Relaxed structures: Fddd TiSi2(111) on Cmcm SrSn(010)

4 cells of TiSi2(111) on 4 of SrSn(010), with [10-1] along [100]; the film is strained by +4.0% and −2.5% in the plane and −0.3% along its normal. The learned potential PET-MAD placed the film on the substrate, for up to three pairs of terminations. DFT then relaxed up to 6 Å on each side of the interface, with the rest of the substrate held and the rest of the film rigid, and the same atoms of each slab alone.

The interface (64 Si, 16 Sn, 16 Sr and 32 Ti atoms), relaxed in r2SCAN+rVV10:
128
Lattice="0 5.0708 0 -17.9982 0 0 0 0 38.4" pbc="T T F"
Sr -16.872 2.539 6.595
Sr -12.372 2.539 6.595
Sr -7.873 2.539 6.595
Sr -3.373 2.539 6.595
Sn -14.624 0.001 7.106
Sn -10.124 0.001 7.106
Sn -5.625 0.001 7.106
Sn -1.125 0.001 7.106
Sn -16.872 0.001 9.062
Sn -12.373 0.001 9.062
Sn -7.873 0.001 9.062
Sn -3.374 0.001 9.062
Sr -14.624 2.537 9.77
Sr -10.125 2.537 9.77
Sr -5.625 2.537 9.77
Sr -1.126 2.537 9.77
Sr -7.871 0.043 12.546
Sr -16.88 5.028 12.509
Sr -12.367 5.063 12.483
Sr -3.38 0.003 12.553
Sn -14.61 2.472 13.07
Sn -1.139 2.519 13.129
Sn -10.11 2.566 13.117
Sn -5.652 2.612 13.214
Sn -16.86 2.472 14.944
Sn -12.403 2.534 14.977
Sn -3.337 2.475 15.049
Sn -7.91 2.561 15.129
Sr -10.24 0.045 15.74
Sr -14.653 4.987 15.826
Sr -5.563 0.066 15.923
Sr -0.993 4.95 15.991
Si -17.077 2.136 17.763
Si -3.581 3.195 17.776
Si -12.555 1.096 17.948
Si -8.102 4.307 17.891
Si -10.739 2.553 18.593
Si -15.419 3.732 18.733
Si -6.443 1.073 18.824
Si -1.98 4.919 18.859
Ti -14.888 1.19 19.002
Ti -1.367 2.384 18.96
Ti -5.869 3.593 18.982
Ti -10.338 5.033 19.017
Ti -12.985 3.662 19.738
Ti -4.001 1.153 19.811
Ti -17.506 4.974 19.782
Ti -8.478 2.393 19.872
Si -12.452 1.112 20.321
Si -16.97 2.436 20.254
Si -3.506 3.669 20.279
Si -7.996 4.927 20.283
Si -10.584 3.635 21.132
Si -15.086 4.919 21.144
Si -1.578 1.129 21.161
Si -6.07 2.372 21.179
Si -10.11 1.119 21.402
Si -14.607 2.392 21.378
Si -1.104 3.661 21.38
Si -5.609 4.921 21.391
Si -17.244 1.06 22.34
Si -3.744 2.325 22.364
Si -8.245 3.587 22.362
Si -12.752 4.837 22.351
Ti -12.168 2.321 22.649
Ti -7.667 1.062 22.662
Ti -16.666 3.598 22.655
Ti -3.164 4.867 22.657
Ti -14.813 1.047 23.591
Ti -1.315 2.314 23.591
Ti -5.814 3.582 23.591
Ti -10.314 4.85 23.591
Si -5.215 1.043 23.903
Si -9.715 2.311 23.903
Si -14.214 3.579 23.903
Si -0.716 4.846 23.903
Si -12.377 1.017 24.844
Si -16.877 2.285 24.844
Si -3.378 3.553 24.844
Si -7.878 4.82 24.844
Si -2.927 1.012 25.101
Si -7.427 2.28 25.101
Si -11.927 3.548 25.101
Si -16.426 4.815 25.101
Si -10.09 0.991 26.042
Si -14.589 2.259 26.042
Si -1.091 3.526 26.042
Si -5.59 4.794 26.042
Ti -0.494 0.987 26.355
Ti -4.993 2.255 26.355
Ti -9.493 3.523 26.355
Ti -13.992 4.79 26.355
Ti -7.658 0.946 27.265
Ti -12.158 2.213 27.265
Ti -16.657 3.481 27.265
Ti -3.158 4.749 27.265
Si -16.038 0.974 27.571
Si -2.539 2.242 27.571
Si -7.038 3.51 27.571
Si -11.538 4.778 27.571
Si -5.231 0.877 28.552
Si -9.731 2.144 28.552
Si -14.23 3.412 28.552
Si -0.731 4.68 28.552
Si -13.747 0.88 28.799
Si -0.249 2.147 28.799
Si -4.748 3.415 28.799
Si -9.248 4.683 28.799
Si -2.892 0.85 29.549
Si -7.391 2.118 29.549
Si -11.891 3.386 29.549
Si -16.39 4.653 29.549
Ti -11.329 0.824 30.133
Ti -15.828 2.092 30.133
Ti -2.33 3.36 30.133
Ti -6.829 4.627 30.133
Ti -0.474 0.789 30.945
Ti -4.973 2.057 30.945
Ti -9.473 3.325 30.945
Ti -13.972 4.592 30.945
Si -9.001 0.74 31.272
Si -13.5 2.007 31.272
Si -0.002 3.275 31.272
Si -4.501 4.543 31.272
Si -2.791 1.063 31.891
Si -7.29 2.331 31.891
Si -11.79 3.598 31.891
Si -16.289 4.866 31.891

The strained slab of Fddd TiSi2(111) alone (64 Si and 32 Ti atoms), relaxed in r2SCAN+rVV10:
96
Lattice="0 5.0708 0 -17.9982 0 0 0 0 26.88" pbc="T T F"
Si -12.559 0.903 6.466
Si -17.058 2.172 6.466
Si -3.56 3.441 6.466
Si -8.059 4.708 6.466
Si -6.352 1.227 7.158
Si -10.853 2.493 7.159
Si -15.351 3.762 7.159
Si -1.853 5.03 7.158
Ti -14.87 1.183 7.445
Ti -1.371 2.451 7.445
Ti -5.87 3.719 7.445
Ti -10.37 4.986 7.445
Ti -4.009 1.136 8.258
Ti -8.508 2.403 8.258
Ti -13.008 3.671 8.258
Ti -17.507 4.939 8.258
Si -12.488 1.123 8.812
Si -16.988 2.391 8.812
Si -3.489 3.658 8.812
Si -7.989 4.926 8.812
Si -1.595 1.092 9.605
Si -6.095 2.359 9.605
Si -10.594 3.627 9.605
Si -15.094 4.895 9.605
Si -10.122 1.107 9.854
Si -14.621 2.375 9.854
Si -1.123 3.642 9.854
Si -5.622 4.91 9.854
Si -17.267 1.02 10.832
Si -3.768 2.288 10.832
Si -8.267 3.556 10.833
Si -12.767 4.823 10.832
Ti -7.678 1.038 11.123
Ti -12.178 2.306 11.123
Ti -16.677 3.573 11.123
Ti -3.179 4.841 11.123
Ti -14.833 1.025 12.06
Ti -1.334 2.293 12.06
Ti -5.834 3.561 12.06
Ti -10.333 4.828 12.06
Si -5.235 1.022 12.372
Si -9.734 2.289 12.372
Si -14.234 3.557 12.372
Si -0.735 4.825 12.372
Si -12.397 0.996 13.313
Si -16.897 2.264 13.313
Si -3.398 3.531 13.313
Si -7.897 4.799 13.313
Si -2.947 0.991 13.569
Si -7.447 2.258 13.569
Si -11.946 3.526 13.569
Si -16.446 4.794 13.569
Si -10.11 0.969 14.511
Si -14.609 2.237 14.511
Si -1.111 3.505 14.511
Si -5.61 4.772 14.511
Ti -0.513 0.966 14.824
Ti -5.013 2.233 14.824
Ti -9.513 3.501 14.824
Ti -14.012 4.769 14.824
Ti -7.678 0.924 15.734
Ti -12.177 2.192 15.734
Ti -16.677 3.459 15.734
Ti -3.178 4.727 15.734
Si -16.057 0.953 16.04
Si -2.559 2.221 16.04
Si -7.058 3.488 16.04
Si -11.558 4.756 16.04
Si -5.251 0.855 17.021
Si -9.75 2.123 17.021
Si -14.25 3.39 17.021
Si -0.751 4.658 17.021
Si -13.767 0.858 17.268
Si -0.268 2.126 17.268
Si -4.768 3.394 17.268
Si -9.268 4.661 17.268
Si -2.912 0.829 18.018
Si -7.411 2.096 18.018
Si -11.911 3.364 18.018
Si -16.41 4.632 18.018
Ti -11.348 0.803 18.602
Ti -15.848 2.07 18.602
Ti -2.349 3.338 18.602
Ti -6.849 4.606 18.602
Ti -0.493 0.768 19.414
Ti -4.993 2.036 19.414
Ti -9.492 3.303 19.414
Ti -13.992 4.571 19.414
Si -9.02 0.718 19.741
Si -13.52 1.986 19.741
Si -0.021 3.253 19.741
Si -4.521 4.521 19.741
Si -2.81 1.041 20.36
Si -7.31 2.309 20.36
Si -11.809 3.577 20.36
Si -16.309 4.844 20.36
